Relaxed structures: Fm-3m PbTe(100) on I-43d Bi4Ge3O12(100)

5 cells of PbTe(100) on 1 of Bi4Ge3O12(100), with [031] along [001]; the film is strained by +1.7% and +1.7% in the plane and +0.0% along its normal. The learned potential PET-MAD placed the film on the substrate, for up to three pairs of terminations. DFT then relaxed up to 6 Å on each side of the interface, with the rest of the substrate held and the rest of the film rigid, and the same atoms of each slab alone.

The interface (28 Bi, 21 Ge, 84 O, 35 Pb and 35 Te atoms), relaxed in r2SCAN+rVV10:
203
Lattice="10.468 0 0 0 10.468 0 0 0 56" pbc="T T F"
O 9.669 2.538 7.282
Ge 9.348 2.388 8.872
O 3.256 8.94 9.428
O 8.295 1.269 9.667
Bi 6.042 0.765 9.923
O 1.528 1.192 9.867
Bi 9.123 9.409 9.907
O 5.936 2.961 10.249
O 10.043 3.359 10.173
O 7.115 9.294 10.341
Ge 2.521 10.261 10.302
O 4.109 5.184 10.637
O 9.264 7.376 10.558
Bi 1.587 3.169 10.845
O 1.283 5.752 10.9
Bi 3.125 7.117 10.914
O 3.936 0.549 11.12
O 1.407 9.272 11.266
Ge 5.176 4.006 11.383
Ge 10.341 6.527 11.604
O 9.271 10.016 11.949
O 6.51 0.928 12.038
O 6.502 4.785 12.305
Bi 8.541 3.481 12.404
O 9.123 5.561 12.444
Bi 7.015 6.954 12.415
O 4.261 3.139 12.664
Ge 7.817 0.037 12.816
O 0.398 3.256 12.757
O 4.772 7.237 12.758
O 0.577 7.413 12.973
Bi 4.319 0.967 13.208
O 2.165 1.359 13.283
Bi 0.817 9.573 13.295
O 2.978 9.214 13.539
O 7.204 9.113 13.695
O 8.497 1.341 13.786
Ge 1.306 2.617 14.145
Ge 3.906 7.881 14.156
O 8.594 3.926 14.543
O 7.108 6.542 14.543
O 2.214 3.925 14.883
O 3.02 6.543 14.883
Bi 4.357 4.357 15.018
Bi 0.877 6.111 15.018
O 0.403 1.874 15.449
O 4.491 2.214 15.449
Ge 7.851 5.234 15.449
O 0.743 8.254 15.449
O 4.831 8.594 15.449
Bi 8.728 1.74 15.88
Bi 6.974 8.728 15.88
O 6.542 0.403 16.015
O 9.16 10.065 16.015
O 6.543 4.491 16.355
O 9.159 5.976 16.355
Ge 5.234 1.308 16.758
Ge 0 9.159 16.758
O 3.925 4.491 17.16
O 1.309 5.976 17.16
O 3.926 0.403 17.5
O 1.308 10.065 17.5
Bi 1.74 1.74 17.635
Bi 3.494 8.728 17.635
O 10.065 1.874 18.066
O 5.976 2.214 18.066
Ge 2.617 5.234 18.066
O 9.725 8.254 18.066
O 5.637 8.594 18.066
Bi 6.111 4.357 18.497
Bi 9.591 6.111 18.497
O 8.254 3.925 18.632
O 7.448 6.543 18.632
O 1.874 3.926 18.972
O 3.36 6.542 18.972
Ge 9.159 2.617 19.375
Ge 6.543 7.851 19.375
O 1.874 1.308 19.777
O 3.36 9.16 19.777
O 8.254 1.309 20.117
O 7.448 9.159 20.117
Bi 6.111 0.877 20.252
Bi 9.591 9.591 20.252
Ge 2.617 0 20.683
O 5.976 3.02 20.683
O 10.065 3.36 20.683
O 5.637 7.108 20.683
O 9.725 7.448 20.683
Bi 1.74 3.494 21.114
Bi 3.494 6.974 21.114
O 3.926 4.831 21.249
O 1.308 5.637 21.249
O 3.879 0.767 21.637
O 1.295 9.743 21.56
Ge 5.241 3.919 21.963
Ge 0.009 6.564 22.027
O 6.502 0.745 22.355
O 9.156 9.69 22.367
O 6.509 4.862 22.691
O 9.153 5.667 22.753
Bi 8.755 3.513 22.903
Bi 7.006 6.978 22.883
Ge 7.843 0.003 23.207
O 4.494 3.026 23.287
O 4.833 7.08 23.399
O 0.714 7.475 23.352
O 0.42 3.474 23.548
Bi 4.286 0.841 23.729
O 3.093 9.223 23.69
Bi 0.881 9.61 23.727
O 8.604 1.337 24.042
O 2.204 1.366 24.045
O 7.022 9.21 24.091
Ge 3.95 8.013 24.645
Ge 1.402 2.74 24.825
O 7.922 3.68 24.897
Bi 4.352 4.845 24.924
O 7.145 6.518 24.995
O 3.068 6.644 25.34
O 2.546 3.889 25.518
O 4.844 8.865 25.849
O 9.421 10.089 25.817
Ge 7.489 5.05 25.918
Bi 0.818 6.424 25.97
O 1.327 8.606 26.034
Bi 8.621 1.671 26.184
O 0.478 2.207 26.211
Bi 6.96 8.812 26.231
O 5.864 4.633 26.589
O 6.848 0.435 26.74
O 8.84 5.157 26.975
O 9.603 7.609 27.009
Ge 10.381 9.19 26.97
Pb 0.943 2.701 28.529
Te 1.823 5.822 28.734
Pb 9.032 6.321 28.937
Te 3.827 1.498 29.01
Pb 5.21 4.478 28.989
Pb 6.722 0.448 29.151
Te 6.011 7.607 29.211
Pb 3.083 8.796 29.168
Te 10.39 10.208 29.26
Te 8.046 3.251 29.363
Pb 3.785 1.379 32.292
Te 0.753 2.41 32.315
Te 2.866 8.672 32.266
Pb 8.036 3.284 32.438
Te 4.927 4.48 32.37
Pb 6.006 7.544 32.402
Te 7.044 0.243 32.471
Pb 1.748 5.425 32.481
Te 9.151 6.554 32.466
Pb 10.093 9.559 32.556
Pb 7.044 0.27 35.641
Te 3.904 1.317 35.641
Pb 0.763 2.364 35.641
Te 8.091 3.411 35.641
Pb 4.95 4.457 35.641
Te 1.81 5.504 35.641
Pb 9.138 6.551 35.641
Te 5.997 7.598 35.641
Pb 2.857 8.645 35.641
Te 10.184 9.691 35.641
Te 7.044 0.27 38.894
Pb 3.904 1.317 38.894
Te 0.763 2.364 38.894
Pb 8.091 3.411 38.894
Te 4.95 4.457 38.894
Pb 1.81 5.504 38.894
Te 9.138 6.551 38.894
Pb 5.997 7.598 38.894
Te 2.857 8.645 38.894
Pb 10.184 9.691 38.894
Pb 7.044 0.27 42.146
Te 3.904 1.317 42.146
Pb 0.763 2.364 42.146
Te 8.091 3.411 42.146
Pb 4.95 4.457 42.146
Te 1.81 5.504 42.146
Pb 9.138 6.551 42.146
Te 5.997 7.598 42.146
Pb 2.857 8.645 42.146
Te 10.184 9.691 42.146
Te 7.044 0.264 45.455
Te 0.764 2.358 45.455
Te 4.951 4.452 45.455
Te 9.138 6.545 45.455
Te 2.857 8.639 45.455
Pb 3.913 1.314 45.552
Pb 8.1 3.408 45.552
Pb 1.819 5.501 45.552
Pb 6.006 7.595 45.552
Pb 10.193 9.688 45.552
Pb 7.047 0.273 48.511
Pb 0.766 2.366 48.511
Pb 4.953 4.46 48.511
Pb 9.14 6.553 48.511
Pb 2.86 8.647 48.511
Te 3.904 1.314 48.657
Te 8.091 3.408 48.657
Te 1.811 5.501 48.657
Te 5.998 7.595 48.657
Te 10.185 9.688 48.657

The strained slab of Fm-3m PbTe(100) alone (35 Pb and 35 Te atoms), relaxed in r2SCAN+rVV10:
70
Lattice="10.468 0 0 0 10.468 0 0 0 33.6" pbc="T T F"
Te 3.925 1.349 7.047
Te 8.112 3.443 7.044
Te 1.829 5.538 7.043
Te 6.014 7.632 7.043
Te 10.2 9.725 7.043
Pb 7.074 0.144 7.174
Pb 0.795 2.236 7.176
Pb 4.983 4.33 7.173
Pb 9.167 6.424 7.175
Pb 2.885 8.52 7.174
Te 7.056 0.281 10.233
Pb 3.922 1.307 10.158
Te 0.774 2.373 10.234
Pb 8.113 3.4 10.158
Te 4.965 4.467 10.233
Pb 1.83 5.492 10.156
Te 9.149 6.562 10.232
Pb 6.018 7.585 10.157
Te 2.872 8.656 10.234
Pb 10.205 9.679 10.157
Pb 7.059 0.243 13.542
Te 3.919 1.29 13.542
Pb 0.778 2.336 13.542
Te 8.106 3.383 13.542
Pb 4.965 4.43 13.542
Te 1.825 5.477 13.542
Pb 9.153 6.524 13.542
Te 6.012 7.57 13.542
Pb 2.872 8.617 13.542
Te 10.199 9.664 13.542
Te 7.059 0.243 16.794
Pb 3.919 1.29 16.794
Te 0.778 2.336 16.794
Pb 8.106 3.383 16.794
Te 4.965 4.43 16.794
Pb 1.825 5.477 16.794
Te 9.153 6.524 16.794
Pb 6.012 7.57 16.794
Te 2.872 8.617 16.794
Pb 10.199 9.664 16.794
Pb 7.059 0.243 20.047
Te 3.919 1.29 20.047
Pb 0.778 2.336 20.047
Te 8.106 3.383 20.047
Pb 4.965 4.43 20.047
Te 1.825 5.477 20.047
Pb 9.153 6.524 20.047
Te 6.012 7.57 20.047
Pb 2.872 8.617 20.047
Te 10.199 9.664 20.047
Te 7.059 0.237 23.356
Te 0.779 2.331 23.356
Te 4.966 4.424 23.356
Te 9.153 6.518 23.356
Te 2.872 8.611 23.356
Pb 3.928 1.286 23.453
Pb 8.115 3.38 23.453
Pb 1.834 5.474 23.453
Pb 6.021 7.567 23.453
Pb 10.208 9.661 23.453
Pb 7.062 0.245 26.411
Pb 0.781 2.339 26.411
Pb 4.968 4.432 26.411
Pb 9.155 6.526 26.411
Pb 2.875 8.62 26.411
Te 3.919 1.287 26.557
Te 8.106 3.38 26.557
Te 1.826 5.474 26.557
Te 6.013 7.567 26.557
Te 10.2 9.661 26.557
